Relaxed structures: R-3m BaTiF6(01-12) on R-3 CaMgC2O6(10-14)

1 cell of BaTiF6(01-12) on 1 of CaMgC2O6(10-14), with [01-1-1] along [1-210]; the film is strained by +4.0% and −1.4% in the plane and −0.2% along its normal. The learned potential PET-MAD placed the film on the substrate, for up to three pairs of terminations. DFT then relaxed up to 6 Å on each side of the interface, with the rest of the substrate held and the rest of the film rigid, and the same atoms of each slab alone.

The interface (6 Ba, 14 C, 7 Ca, 36 F, 7 Mg, 42 O and 6 Ti atoms), relaxed in r2SCAN+rVV10:
118
Lattice="4.7992 0 0 0 7.6422 0 0 0 51.84" pbc="T T F"
O 1.958 5.859 6.608
O 3.328 2.175 6.748
O 1.221 2.719 7.274
C 2.479 6.805 7.255
O 3.774 6.944 7.288
C 2.5 2.836 7.439
Ca 0.036 4.792 7.398
Mg 0.034 1.049 7.516
O 1.75 7.634 7.949
O 2.934 3.701 8.305
O 4.312 1.306 9.444
O 0.768 5.148 9.598
Ca 2.375 0.209 10.24
C 0.018 2.209 10.21
Mg 2.41 4.046 10.248
O 3.528 5.79 10.211
O 1.291 2.314 10.299
C 0.003 5.873 10.334
O 4.052 2.958 10.91
O 0.518 6.713 11.153
O 1.889 4.35 12.239
O 3.17 0.499 12.488
C 2.4 5.221 13.042
O 1.119 1.141 13.097
Ca 0 3.229 13.127
Mg 0 7.05 13.127
C 2.4 1.238 13.213
O 3.68 5.318 13.158
O 1.63 5.959 13.767
O 2.91 2.108 14.016
O 4.288 7.364 15.101
O 0.77 3.513 15.35
C 0 0.592 15.904
O 1.281 0.689 16.02
Mg 2.4 2.422 15.99
O 3.518 4.155 15.959
Ca 2.4 6.243 15.99
C 0 4.251 16.075
O 4.029 1.331 16.629
O 0.511 5.122 16.878
O 1.889 2.736 17.963
O 3.17 6.527 18.212
C 2.4 3.606 18.766
O 1.119 7.168 18.821
Ca 0 1.615 18.852
O 3.68 3.703 18.882
Mg 0 5.436 18.852
C 2.4 7.265 18.937
O 1.63 4.344 19.491
O 2.91 0.493 19.74
O 4.282 5.758 20.812
O 0.764 1.915 21.088
C 4.791 6.608 21.623
Mg 2.386 0.808 21.731
O 3.513 2.553 21.677
Ca 2.422 4.631 21.724
C 4.788 2.663 21.786
O 1.265 6.69 21.781
O 4.022 7.351 22.332
O 0.485 3.565 22.559
O 1.906 1.054 23.724
O 3.169 4.955 23.976
C 2.424 2.014 24.444
Ca 4.784 0.02 24.511
O 3.714 2.073 24.506
Mg 0.018 3.794 24.585
C 2.476 5.64 24.812
O 1.183 5.573 24.856
O 1.709 2.839 25.063
O 3.081 6.439 25.619
F 0.632 0.869 26.587
F 4.303 3.58 26.643
F 3.202 1.199 27.648
Ti 4.754 2.19 27.81
Ba 2.025 6.449 28.005
F 1.412 3.299 28.253
F 0.749 0.939 29.028
F 4.536 6.01 29.161
F 3.992 2.871 29.38
F 2.983 0.045 30.39
F 2.55 5.102 30.41
Ba 1.68 2.505 30.923
Ti 3.961 6.21 30.971
F 0.214 4.796 31.546
F 0.503 7.348 31.563
F 4.109 2.401 32.363
F 3.25 6.221 32.691
F 2.152 1.115 33.453
F 2.152 3.687 33.454
Ti 3.349 2.401 34.087
Ba 0.95 6.221 34.087
F 4.548 1.118 34.723
F 4.551 3.681 34.724
F 3.447 6.222 35.483
F 2.588 2.4 35.811
F 1.49 4.936 36.573
F 1.49 7.508 36.574
Ba 0.288 2.4 37.207
Ti 2.687 6.222 37.208
F 3.886 4.939 37.843
F 3.889 7.502 37.844
F 2.785 2.401 38.603
F 1.926 6.221 38.931
F 0.831 1.107 39.717
F 0.828 3.69 39.719
Ti 2.02 2.399 40.297
Ba 4.44 6.221 40.451
F 3.216 1.112 40.943
F 3.212 3.688 40.947
F 2.143 6.225 41.818
F 1.316 2.397 42.086
F 0.176 4.922 42.85
F 0.171 7.52 42.854
Ba 3.793 2.391 43.262
Ti 1.393 6.221 43.605
F 2.462 0.048 44.058
F 2.462 4.753 44.056
F 0.542 6.226 45.166

The strained slab of R-3m BaTiF6(01-12) alone (6 Ba, 36 F and 6 Ti atoms), relaxed in r2SCAN+rVV10:
48
Lattice="4.7992 0 0 0 7.6422 0 0 0 33.6" pbc="T T F"
F 0.728 2.428 7.3
F 3.603 0.957 8.426
F 3.604 3.891 8.431
Ti 4.675 2.422 8.865
Ba 2.258 6.239 9.187
F 1.102 1.124 9.614
F 1.103 3.717 9.62
F 4.734 6.24 10.361
F 3.942 2.421 10.66
F 2.837 4.954 11.506
F 2.838 7.526 11.506
Ba 1.63 2.418 12.007
Ti 4.038 6.239 12.149
F 0.426 4.944 12.725
F 0.427 7.534 12.726
F 4.138 2.418 13.515
F 3.279 6.238 13.843
F 2.181 1.132 14.605
F 2.181 3.704 14.606
Ti 3.378 2.418 15.24
Ba 0.979 6.238 15.239
F 4.577 1.135 15.875
F 4.58 3.698 15.876
F 3.476 6.239 16.636
F 2.617 2.417 16.963
F 1.519 4.953 17.725
F 1.519 7.526 17.726
Ba 0.317 2.417 18.36
Ti 2.716 6.239 18.36
F 3.915 4.956 18.995
F 3.918 7.519 18.996
F 2.814 2.418 19.756
F 1.955 6.238 20.083
F 0.86 1.124 20.869
F 0.857 3.707 20.871
Ti 2.049 2.417 21.449
Ba 4.469 6.238 21.603
F 3.245 1.129 22.095
F 3.241 3.705 22.099
F 2.172 6.242 22.97
F 1.345 2.414 23.238
F 0.205 4.939 24.003
F 0.2 7.537 24.006
Ba 3.822 2.408 24.415
Ti 1.422 6.238 24.757
F 2.491 0.065 25.211
F 2.491 4.771 25.208
F 0.571 6.243 26.318
